Relaxed structures from a DFT study of an N vacancy near the interface of SiO2 on the polar faces of Al0.25Ga0.75N

They can include metastable forms and reference structures, such as a clean host or a free molecule. Learned potentials proposed many of the starting structures, and made any amorphous part.

A reaction's end (Al20Ga59H8N74O73Si33, charge +1), relaxed in r2SCAN:
267
Lattice="11.4786 0 0 -0.4415 11.4701 0 0.8757 -0.6175 24.9292" pbc="T T T"
N 2.3 8.859 0.431
N 8.492 7.2 0.506
N 4.625 11.083 0.569
N 9.402 4.182 0.67
N 6.241 4.922 0.727
N 3.295 5.743 0.706
N 0.157 6.469 0.689
N 5.425 7.957 0.67
N 7.223 1.932 0.846
N 1.035 3.422 0.829
N 10.758 9.586 0.827
N 7.789 10.348 0.832
N 1.881 0.44 0.852
N 10.378 1.157 0.91
N 4.131 2.726 0.934
Ga 8.028 5.426 1.24
Ga 1.919 7.055 1.243
Ga 10.294 7.736 1.217
Ga 4.094 9.321 1.189
Ga 6.795 0.112 1.317
Ga 3.747 0.876 1.278
Ga 11.153 4.724 1.316
Ga 7.216 8.54 1.291
Al 1.055 10.091 1.256
Al 0.596 1.686 1.432
Ga 9.015 2.416 1.373
Ga 2.785 4.005 1.407
Al 5.019 6.2 1.356
Al 9.492 10.88 1.41
Ga 5.908 3.2 1.473
N 8.032 5.481 3.232
N 1.975 7.048 3.241
N 10.277 7.754 3.2
N 7.157 8.516 3.241
N 4.108 9.26 3.204
N 1.105 10.018 3.181
N 6.778 0.127 3.278
N 3.728 0.893 3.266
N 0.632 1.685 3.301
N 8.977 2.445 3.322
N 2.809 4.036 3.345
N 11.174 4.726 3.268
N 5.005 6.253 3.264
N 9.453 10.829 3.287
N 5.905 3.247 3.389
Ga 1.95 0.364 3.842
Ga 0.17 6.516 3.849
Al 5.422 8.021 3.841
Ga 10.788 9.534 3.832
Ga 10.327 1.165 3.887
Ga 7.211 1.921 3.923
Ga 4.121 2.696 3.916
Ga 1.035 3.477 3.925
Ga 9.396 4.25 3.896
Al 6.315 5.014 3.901
Al 3.262 5.785 3.891
Ga 8.514 7.255 3.864
Al 2.384 8.795 3.856
Ga 7.666 10.305 3.867
Ga 4.575 11.056 3.876
N 1.936 0.38 5.802
N 10.32 1.163 5.827
N 9.447 4.268 5.85
N 6.315 5.017 5.807
N 3.232 5.798 5.807
N 0.194 6.495 5.832
N 8.518 7.282 5.824
N 5.41 8.064 5.764
N 2.407 8.782 5.797
N 10.781 9.549 5.789
N 7.63 10.341 5.826
N 7.194 1.903 5.864
N 4.111 2.699 5.867
N 1.002 3.495 5.865
N 4.606 11.053 5.862
Al 6.794 0.143 6.392
Ga 3.699 0.892 6.417
Ga 0.615 1.674 6.427
Ga 8.986 2.454 6.408
Al 11.187 4.747 6.431
Al 1.929 7.028 6.406
Ga 10.301 7.772 6.414
Al 4.143 9.297 6.41
Ga 1.058 10.071 6.424
Ga 9.434 10.828 6.377
Ga 5.89 3.234 6.467
Ga 2.785 4.005 6.454
Ga 8.074 5.502 6.489
Ga 5.005 6.289 6.495
Ga 7.173 8.543 6.456
N 6.822 0.179 8.279
N 8.986 2.452 8.333
N 11.19 4.729 8.325
N 1.937 7.023 8.321
N 9.435 10.825 8.314
N 3.683 0.925 8.396
N 0.649 1.637 8.377
N 5.849 3.272 8.444
N 2.82 3.963 8.412
N 10.262 7.793 8.365
N 7.12 8.52 8.435
N 4.184 9.3 8.354
N 1.059 10.138 8.418
N 8.016 5.479 8.451
N 5.046 6.3 8.513
Ga 4.627 11.126 8.821
Ga 10.305 1.155 8.907
Ga 0.126 6.523 8.934
Ga 2.394 8.813 8.908
Ga 7.67 10.319 8.914
Al 1.956 0.434 8.979
Ga 7.224 1.977 8.958
Al 4.113 2.699 8.957
Ga 1.026 3.446 9.014
Ga 9.419 4.227 8.99
Ga 10.727 9.565 8.972
Al 6.305 5 9.133
Ga 3.259 5.742 9.053
Ga 8.501 7.268 9.067
Al 5.409 8.065 9.145
H 5.412 -0.177 10.522
N 10.267 1.168 10.812
N 4.072 2.659 10.813
N 7.695 10.309 10.836
N 1.945 0.445 10.929
N 7.27 1.986 10.926
N 9.43 4.165 10.907
N 0.138 6.554 10.862
N 2.328 8.775 10.868
N 0.975 3.354 10.969
N 8.503 7.261 11.008
N 10.725 9.591 10.97
N 6.287 4.964 11.126
N 3.173 5.774 11.063
N 5.3 8.144 11.149
Al 1.835 7.018 11.293
Ga 1.025 10.111 11.262
Ga 6.935 0.196 11.423
Al 0.499 1.586 11.506
Al 9.032 2.438 11.514
Ga 11.188 4.733 11.508
Ga 9.411 10.884 11.483
Ga 5.81 3.102 11.585
Ga 7.198 8.561 11.632
Ga 3.693 1.018 11.696
Ga 2.72 3.916 11.662
Ga 8.156 5.443 11.68
Ga 10.278 7.771 11.726
Ga 4.954 6.234 11.859
Al 3.824 9.057 11.969
H 3.72 10.996 12.261
O 6.729 -0.285 13.125
O 11.64 0.912 13.087
O 5.175 2.034 13.06
O 9.268 2.155 13.207
H 2.824 3.737 13.173
O 11.414 5.191 13.245
H 10.48 7.923 13.236
O 8.727 5.278 13.384
O 2.831 8.792 13.38
O 7.554 8.855 13.393
O 8.956 11.073 13.627
O 4.91 6.314 13.688
Si 10.242 1.077 13.904
Si 7.41 10.347 13.95
Si 10.119 5.23 14.203
Si 5.273 2.271 14.687
O 6.407 3.432 14.889
Si 3.065 9.031 14.99
O 4.218 10.166 14.963
O 3.764 2.614 15.144
O 10.237 3.947 15.177
O 3.108 5.134 15.22
Si 4.284 6.268 15.185
O 10.136 6.506 15.228
O 10.643 1.406 15.425
O 6.851 10.405 15.463
O 5.733 1.013 15.565
O 1.222 3.163 15.636
O 3.556 7.648 15.593
Si 2.748 3.674 15.823
O 1.77 9.47 15.85
Si 5.342 10.905 15.867
Si 11.135 2.883 15.966
O 7.898 5.392 16.024
Si 7.243 3.9 16.212
O 5.347 6.147 16.416
Si 9.015 6.55 16.383
O 8.582 8.118 16.589
O 8.3 2.793 16.737
O 10.816 9.592 16.689
Si 0.87 9.355 17.205
O 3.055 3.72 17.385
O 6.163 3.969 17.428
Si 9.382 9.281 17.404
O 4.947 10.562 17.38
O 10.762 2.944 17.547
O 8.458 10.592 17.671
O 9.597 6.109 17.829
Si 5.756 5.481 17.851
O 1.011 7.923 17.987
Si 9.225 2.8 18.09
O 1.342 10.535 18.235
O 7.053 6.084 18.653
Si 3.142 4.542 18.758
O 4.481 5.461 18.828
Si 5.363 -0.425 18.929
O 9.062 1.432 18.908
O 1.87 5.527 18.885
O 9.823 8.812 18.895
Si 8.443 -0.049 19.014
Si 8.592 5.624 19.009
O 4.408 0.881 19.087
O 8.764 4.011 19.074
O 6.865 0.05 19.227
Si 1.434 7.029 19.29
Si 1.611 -0.436 19.782
O 3.242 3.37 19.842
O 4.447 9.759 19.81
O 2.714 7.739 19.977
O 2.052 1.093 20.052
Si 3.518 1.806 20.099
Si 9.911 9.751 20.223
O 11.108 10.827 20.194
O 8.571 10.635 20.317
O 9.058 6.317 20.385
O 11.699 6.823 20.368
Si 3.277 9.071 20.7
O 2.063 10.136 20.781
Si 10.296 7.049 21.128
O 10.093 8.638 21.357
O 4.344 1.885 21.482
O 5.795 -0.246 22.07
O 3.654 8.664 22.235
Si 5.263 1.172 22.579
O 10.194 6.454 22.667
O 6.173 8.649 23.132
O 5.348 4.184 23.226
O 1.551 7.337 23.235
O 6.464 1.951 23.349
O 11.519 4.244 23.275
O 2.757 4.735 23.328
O 10.183 1.918 23.382
O 8.793 4.119 23.362
O 7.426 6.266 23.392
O 1.559 0.903 23.479
O 4.705 6.619 23.52
Si 2.699 8.4 23.535
Ga 6.029 10.383 23.502
O 8.212 -0.545 23.561
O 8.748 8.341 23.567
O 10.349 10.363 23.6
O 4.146 0.672 23.729
Ga 7.029 3.737 23.7
Ga 1.182 5.591 23.655
Si 8.979 6.758 23.698
O 2.014 9.888 23.659
Si 10.217 3.469 23.778
Si 4.21 5.094 23.829
Si 6.171 7.251 23.817
Ga 11.292 0.608 23.85
Si 2.727 -0.03 24.018
Si 8.875 9.873 23.985
H 8.06 1.289 24.749
H 1.938 2.8 24.732
H 11.579 9.055 24.734
H 5.094 2.157 24.849

A reaction's end (Al20Ga59H8N74O73Si33, charge +1), relaxed in HSE06:
267
Lattice="11.4786 0 0 -0.4415 11.4701 0 0.8757 -0.6175 24.9292" pbc="T T T"
N 8.456 7.179 0.51
N 2.268 8.833 0.455
N 4.582 11.054 0.594
N 9.361 4.156 0.687
N 6.202 4.892 0.748
N 3.259 5.714 0.716
N 0.123 6.442 0.701
N 5.388 7.927 0.689
N 0.994 3.391 0.849
N 10.716 9.555 0.846
N 1.838 0.408 0.88
N 10.331 1.135 0.938
N 7.18 1.901 0.874
N 7.738 10.313 0.855
N 4.091 2.692 0.964
Ga 7.988 5.404 1.246
Ga 10.255 7.705 1.227
Ga 4.056 9.29 1.208
Ga 6.75 0.081 1.341
Ga 3.703 0.843 1.302
Ga 11.114 4.696 1.324
Ga 1.883 7.026 1.253
Ga 7.176 8.506 1.306
Al 1.012 10.058 1.27
Ga 8.967 2.392 1.395
Ga 2.745 3.975 1.415
Al 4.98 6.17 1.369
Al 9.447 10.851 1.419
Al 0.551 1.654 1.452
Ga 5.867 3.17 1.494
N 7.985 5.445 3.237
N 1.927 7.007 3.249
N 10.227 7.713 3.209
N 4.06 9.221 3.22
N 1.055 9.975 3.196
N 6.723 0.087 3.3
N 3.679 0.851 3.288
N 0.581 1.643 3.319
N 8.922 2.406 3.342
N 11.123 4.688 3.275
N 4.958 6.215 3.275
N 7.108 8.479 3.256
N 9.396 10.79 3.298
N 5.86 3.205 3.41
N 2.761 3.998 3.353
Ga 10.732 9.494 3.834
Ga 1.899 0.321 3.851
Ga 10.272 1.123 3.894
Ga 7.16 1.875 3.947
Ga 4.072 2.658 3.924
Ga 0.985 3.439 3.925
Ga 9.344 4.21 3.903
Al 6.271 4.974 3.908
Al 3.215 5.746 3.897
Ga 0.12 6.476 3.853
Ga 8.462 7.215 3.872
Al 5.373 7.982 3.853
Al 2.336 8.749 3.863
Ga 7.61 10.268 3.885
Ga 4.524 11.013 3.895
N 1.877 0.328 5.812
N 10.257 1.112 5.833
N 6.267 4.969 5.81
N 3.181 5.747 5.808
N 0.136 6.444 5.836
N 8.459 7.237 5.827
N 5.355 8.018 5.775
N 2.35 8.726 5.802
N 10.713 9.502 5.789
N 7.56 10.301 5.849
N 7.133 1.841 5.891
N 4.059 2.651 5.874
N 0.947 3.444 5.861
N 9.388 4.215 5.854
N 4.539 11.002 5.883
Al 6.716 0.087 6.433
Ga 3.638 0.848 6.418
Ga 0.55 1.626 6.419
Ga 8.927 2.402 6.419
Ga 2.728 3.954 6.446
Al 11.13 4.69 6.426
Al 1.873 6.969 6.404
Ga 10.241 7.725 6.412
Al 4.082 9.242 6.417
Ga 0.994 10.01 6.411
Ga 9.367 10.78 6.39
Ga 5.838 3.188 6.47
Ga 8.023 5.456 6.492
Ga 4.954 6.238 6.489
Ga 7.119 8.499 6.465
N 8.918 2.39 8.341
N 11.129 4.654 8.314
N 1.877 6.947 8.319
N 9.352 10.769 8.328
N 6.702 0.113 8.35
N 3.601 0.886 8.405
N 0.573 1.58 8.363
N 5.803 3.227 8.437
N 2.76 3.908 8.395
N 7.972 5.43 8.45
N 10.198 7.739 8.357
N 7.067 8.473 8.439
N 4.11 9.232 8.369
N 0.988 10.054 8.394
N 4.998 6.24 8.497
Al 1.858 0.353 8.928
Ga 10.238 1.097 8.912
Al 4.066 2.677 8.949
Ga 11.53 6.451 8.9
Ga 2.316 8.733 8.897
Ga 4.502 11.053 8.865
Ga 7.157 1.923 8.979
Ga 0.975 3.382 9.008
Ga 9.361 4.166 8.992
Ga 3.219 5.672 9.037
Ga 10.654 9.508 8.971
Ga 7.588 10.271 8.953
Al 6.266 4.949 9.131
Ga 8.443 7.218 9.073
Al 5.366 7.997 9.13
N 1.897 0.33 10.849
N 10.234 1.104 10.814
N 4.05 2.626 10.805
N 11.541 6.469 10.817
N 7.228 1.93 10.924
N 9.385 4.109 10.909
N 2.25 8.655 10.872
N 7.586 10.294 10.873
N 0.943 3.281 10.959
N 3.14 5.693 11.039
N 8.452 7.226 11.014
N 10.658 9.54 10.963
N 6.27 4.924 11.106
N 5.283 8.062 11.113
Ga 3.786 0.777 11.213
Al 1.768 6.888 11.198
Ga 0.97 10.023 11.258
Ga 6.824 0.189 11.515
Al 0.489 1.508 11.473
Al 9.002 2.378 11.509
Ga 11.149 4.655 11.509
Ga 9.342 10.838 11.498
Ga 5.787 3.079 11.6
Ga 2.701 3.808 11.667
Ga 8.13 5.401 11.691
Ga 10.238 7.71 11.705
Ga 7.158 8.528 11.658
Ga 4.924 6.161 11.822
Al 3.814 8.973 11.839
O 11.663 0.863 13.067
O 5.387 2.176 13.141
O 6.728 -0.284 13.214
O 9.306 2.145 13.197
H 2.792 3.723 13.189
O 11.437 5.197 13.214
H 10.499 7.878 13.209
O 2.965 9.236 13.313
H 2.706 0.727 13.426
O 8.774 5.317 13.379
O 7.542 8.862 13.411
H 3.444 0.595 13.514
O 4.934 6.289 13.642
O 8.973 11.069 13.619
Si 10.279 1.074 13.892
Si 7.432 10.35 13.988
Si 10.163 5.268 14.199
Si 5.41 2.403 14.733
O 6.509 3.584 14.949
Si 3.151 9.225 14.952
Si 4.305 6.338 15.136
O 4.292 10.332 15.117
O 3.897 2.736 15.208
O 10.304 3.993 15.18
O 3.121 5.221 15.235
O 10.203 6.554 15.215
O 10.705 1.449 15.397
O 3.588 7.758 15.364
O 6.942 10.463 15.518
O 5.881 1.147 15.628
O 1.298 3.187 15.636
Si 2.811 3.748 15.839
O 1.841 9.549 15.845
Si 11.203 2.92 15.954
Si 5.468 11.045 15.951
O 7.964 5.527 16.057
Si 7.323 4.034 16.263
O 5.344 6.279 16.399
Si 9.107 6.659 16.387
O 8.707 8.236 16.589
O 10.91 9.709 16.737
O 8.365 2.917 16.782
Si 0.966 9.428 17.216
O 3.064 3.835 17.409
Si 9.477 9.39 17.443
O 10.832 2.988 17.537
O 6.225 4.116 17.457
O 5.127 10.692 17.472
O 8.549 10.694 17.737
Si 5.797 5.628 17.834
O 9.667 6.223 17.841
O 1.08 7.985 17.986
Si 9.303 2.903 18.114
O 1.467 10.582 18.257
O 7.105 6.222 18.633
Si 3.213 4.642 18.78
O 4.526 5.598 18.814
O 9.124 1.547 18.949
O 9.904 8.903 18.929
Si 5.488 -0.357 19.027
O 1.935 5.607 18.969
Si 8.637 5.741 19
Si 8.547 0.053 19.085
O 8.848 4.132 19.079
O 4.526 0.94 19.182
Si 1.47 7.112 19.318
O 6.981 0.111 19.373
Si 1.726 -0.343 19.783
O 3.395 3.461 19.848
O 4.552 9.794 19.854
O 2.113 1.21 19.985
O 2.715 7.87 20.01
Si 3.59 1.89 20.121
O 11.244 10.866 20.225
Si 10.02 9.826 20.261
O 9.073 6.434 20.382
O 11.718 6.895 20.375
O 8.719 10.757 20.376
Si 3.346 9.162 20.741
O 2.215 10.312 20.818
Si 10.32 7.119 21.145
O 10.158 8.708 21.396
O 4.308 1.927 21.562
O 5.765 -0.228 22.114
O 3.654 8.704 22.278
Si 5.217 1.176 22.633
O 10.177 6.479 22.666
O 5.343 4.216 23.221
O 1.568 7.303 23.241
O 6.149 8.635 23.168
O 11.477 4.243 23.3
O 2.738 4.704 23.344
O 10.157 1.912 23.395
O 6.403 1.952 23.421
O 8.763 4.115 23.387
O 7.397 6.259 23.405
O 1.518 0.873 23.521
O 4.662 6.62 23.547
Ga 5.99 10.368 23.529
O 8.172 -0.562 23.598
O 8.716 8.33 23.572
Si 2.689 8.383 23.557
Ga 6.999 3.732 23.723
Ga 1.169 5.566 23.668
Si 8.952 6.748 23.697
O 1.969 9.854 23.698
O 10.305 10.349 23.665
O 4.1 0.641 23.765
Si 10.184 3.458 23.797
Si 4.186 5.084 23.838
Si 6.139 7.232 23.837
Ga 11.248 0.595 23.879
Si 2.684 -0.063 24.049
Si 8.829 9.852 24.015
H 8.012 1.255 24.779
H 1.896 2.752 24.754
H 11.539 9.036 24.756
H 5.073 2.115 24.882

A reaction's end (Al20Ga59H8N74O73Si33, charge +1), relaxed in HSE06:
267
Lattice="11.4786 0 0 -0.4415 11.4701 0 0.8757 -0.6175 24.9292" pbc="T T T"
N 2.29 8.843 0.449
N 8.476 7.188 0.513
N 4.604 11.066 0.587
N 9.384 4.168 0.681
N 6.223 4.904 0.74
N 3.28 5.726 0.712
N 0.145 6.453 0.698
N 5.408 7.939 0.684
N 1.017 3.403 0.843
N 10.74 9.565 0.84
N 1.862 0.421 0.873
N 10.356 1.145 0.929
N 7.202 1.915 0.864
N 7.763 10.327 0.852
N 4.112 2.704 0.953
Ga 8.009 5.413 1.243
Ga 10.278 7.717 1.224
Ga 4.078 9.303 1.203
Ga 6.773 0.095 1.332
Ga 3.727 0.856 1.295
Ga 11.137 4.707 1.321
Ga 1.905 7.038 1.25
Ga 7.197 8.519 1.3
Al 1.037 10.07 1.263
Al 0.576 1.666 1.446
Ga 8.992 2.403 1.384
Ga 2.768 3.987 1.412
Al 5.001 6.181 1.365
Al 9.473 10.863 1.413
Ga 5.887 3.182 1.485
N 8.008 5.457 3.233
N 1.953 7.021 3.246
N 10.254 7.727 3.205
N 7.133 8.491 3.248
N 4.085 9.235 3.214
N 1.083 9.99 3.189
N 6.751 0.102 3.291
N 3.705 0.866 3.28
N 0.609 1.659 3.312
N 8.95 2.421 3.331
N 2.786 4.012 3.35
N 11.149 4.702 3.272
N 4.982 6.228 3.271
N 9.427 10.803 3.291
N 5.882 3.221 3.399
Ga 1.927 0.335 3.846
Al 5.398 7.995 3.845
Ga 10.763 9.508 3.829
Ga 10.3 1.138 3.884
Ga 7.185 1.894 3.933
Ga 4.097 2.671 3.92
Ga 1.012 3.454 3.922
Ga 9.37 4.225 3.895
Al 6.293 4.987 3.904
Al 3.239 5.76 3.896
Ga 0.147 6.491 3.851
Ga 8.488 7.229 3.865
Al 2.362 8.765 3.86
Ga 7.639 10.281 3.869
Ga 4.551 11.029 3.886
N 1.908 0.345 5.806
N 10.287 1.13 5.822
N 9.417 4.235 5.845
N 6.289 4.982 5.807
N 3.205 5.763 5.811
N 0.166 6.463 5.834
N 8.488 7.251 5.82
N 5.383 8.031 5.765
N 2.379 8.745 5.8
N 10.75 9.518 5.784
N 7.598 10.311 5.828
N 7.161 1.867 5.872
N 4.083 2.665 5.868
N 0.975 3.463 5.859
N 4.573 11.018 5.869
Al 6.759 0.106 6.4
Ga 3.67 0.86 6.421
Ga 0.581 1.643 6.412
Ga 8.955 2.421 6.402
Ga 2.756 3.967 6.449
Al 11.157 4.71 6.42
Al 1.902 6.99 6.406
Ga 10.269 7.743 6.404
Al 4.115 9.26 6.409
Ga 1.028 10.033 6.414
Ga 9.402 10.796 6.372
Ga 5.857 3.2 6.469
Ga 8.047 5.471 6.483
Ga 4.98 6.254 6.485
Ga 7.146 8.513 6.45
N 6.773 0.134 8.292
N 8.948 2.415 8.324
N 11.153 4.681 8.309
N 1.907 6.976 8.328
N 9.398 10.786 8.307
N 3.648 0.885 8.399
N 0.606 1.602 8.356
N 5.814 3.235 8.444
N 2.789 3.918 8.405
N 7.99 5.444 8.441
N 10.225 7.76 8.351
N 7.093 8.484 8.426
N 4.152 9.252 8.353
N 1.027 10.085 8.406
N 5.021 6.256 8.496
Ga 4.58 11.077 8.831
Al 1.906 0.391 8.943
Ga 10.265 1.117 8.89
Ga 7.188 1.936 8.95
Ga 0.077 6.476 8.897
Ga 2.364 8.769 8.896
Ga 7.634 10.283 8.915
Al 4.08 2.66 8.969
Ga 0.992 3.405 8.999
Ga 9.383 4.187 8.979
Ga 3.243 5.689 9.032
Ga 10.691 9.528 8.963
Al 6.284 4.961 9.123
Ga 8.469 7.232 9.06
Al 5.389 8.016 9.124
H 4.848 11.158 10.577
N 10.219 1.128 10.791
N 4.038 2.632 10.829
N 11.562 6.499 10.818
N 7.655 10.278 10.835
N 1.867 0.394 10.858
N 7.235 1.936 10.902
N 9.393 4.128 10.897
N 2.294 8.71 10.878
N 0.94 3.316 10.952
N 3.154 5.731 11.043
N 8.476 7.231 11.001
N 10.692 9.556 10.956
N 6.28 4.93 11.104
N 5.301 8.067 11.121
Al 1.783 6.937 11.188
Ga 0.993 10.069 11.247
Ga 6.892 0.164 11.428
Al 0.45 1.546 11.46
Al 8.995 2.399 11.491
Ga 11.149 4.687 11.501
Ga 9.378 10.851 11.481
Ga 3.552 1.006 11.645
Ga 5.801 3.081 11.588
Ga 7.186 8.534 11.636
Ga 2.684 3.88 11.658
Ga 8.142 5.415 11.68
Ga 10.255 7.733 11.702
Ga 4.951 6.163 11.836
Al 3.819 8.86 11.938
H 4.046 -0.106 12.597
O 11.628 0.884 13.05
O 6.692 -0.311 13.125
O 5.34 2.225 13.134
O 9.279 2.166 13.182
H 2.762 3.709 13.178
O 11.406 5.204 13.215
H 10.487 7.894 13.211
O 8.742 5.312 13.381
O 7.541 8.865 13.392
O 2.925 8.986 13.39
O 8.938 11.089 13.595
O 4.897 6.352 13.655
Si 10.246 1.089 13.878
Si 7.398 10.358 13.943
Si 10.132 5.264 14.199
Si 5.362 2.395 14.732
O 6.463 3.567 14.982
Si 3.13 9.139 15.012
O 4.244 10.29 15.073
O 3.842 2.702 15.195
O 10.275 3.987 15.177
O 3.119 5.201 15.218
Si 4.307 6.318 15.171
O 10.171 6.545 15.219
O 10.675 1.446 15.386
O 3.621 7.726 15.541
O 6.893 10.465 15.467
O 5.827 1.118 15.592
O 1.266 3.192 15.629
Si 2.783 3.737 15.833
Si 11.176 2.914 15.948
O 1.812 9.505 15.869
Si 5.412 11.017 15.912
O 7.955 5.482 16.078
Si 7.303 3.994 16.287
O 5.369 6.187 16.404
Si 9.082 6.631 16.399
O 8.664 8.203 16.6
O 10.875 9.676 16.73
O 8.353 2.873 16.779
Si 0.925 9.404 17.23
O 3.05 3.827 17.399
Si 9.441 9.363 17.438
O 5.079 10.669 17.437
O 10.818 2.969 17.534
O 6.234 4.061 17.509
O 8.512 10.667 17.719
Si 5.797 5.577 17.862
O 9.657 6.203 17.85
O 1.047 7.967 18.005
Si 9.292 2.871 18.113
O 1.417 10.57 18.261
O 7.098 6.187 18.657
Si 3.192 4.621 18.778
O 4.513 5.567 18.826
O 9.117 1.514 18.946
O 9.876 8.888 18.926
Si 5.452 -0.369 18.992
O 1.916 5.589 18.965
Si 8.634 5.71 19.012
Si 8.515 0.029 19.067
O 4.488 0.925 19.15
O 8.842 4.1 19.078
O 6.945 0.105 19.33
Si 1.459 7.093 19.325
Si 1.689 -0.365 19.792
O 3.355 3.435 19.84
O 4.524 9.791 19.834
O 2.093 1.182 20.009
O 2.717 7.841 20.004
Si 3.569 1.867 20.113
O 11.204 10.857 20.235
Si 9.984 9.811 20.258
O 9.077 6.397 20.394
O 11.718 6.882 20.392
O 8.671 10.727 20.361
Si 3.332 9.144 20.729
O 2.178 10.27 20.811
Si 10.315 7.104 21.15
O 10.132 8.692 21.39
O 4.323 1.916 21.536
O 5.784 -0.227 22.104
O 3.665 8.7 22.264
Si 5.237 1.18 22.616
O 10.189 6.48 22.676
O 5.358 4.222 23.217
O 1.581 7.313 23.242
O 6.164 8.642 23.16
O 11.498 4.25 23.293
O 2.756 4.714 23.341
O 10.178 1.92 23.392
O 6.424 1.961 23.398
O 8.782 4.121 23.382
O 7.413 6.265 23.405
O 1.54 0.881 23.511
O 4.68 6.629 23.543
Ga 6.01 10.376 23.521
O 8.191 -0.554 23.594
O 8.728 8.336 23.579
Si 2.708 8.39 23.552
Ga 7.017 3.739 23.714
Ga 1.187 5.576 23.665
Si 8.966 6.756 23.704
O 1.997 9.864 23.693
O 10.323 10.357 23.652
O 4.122 0.653 23.754
Si 10.204 3.467 23.792
Si 4.205 5.093 23.835
Si 6.157 7.241 23.834
Ga 11.271 0.602 23.87
Si 2.708 -0.052 24.042
Si 8.85 9.862 24.013
H 1.92 2.767 24.748
H 11.563 9.042 24.749
H 8.036 1.269 24.77
H 5.086 2.126 24.87
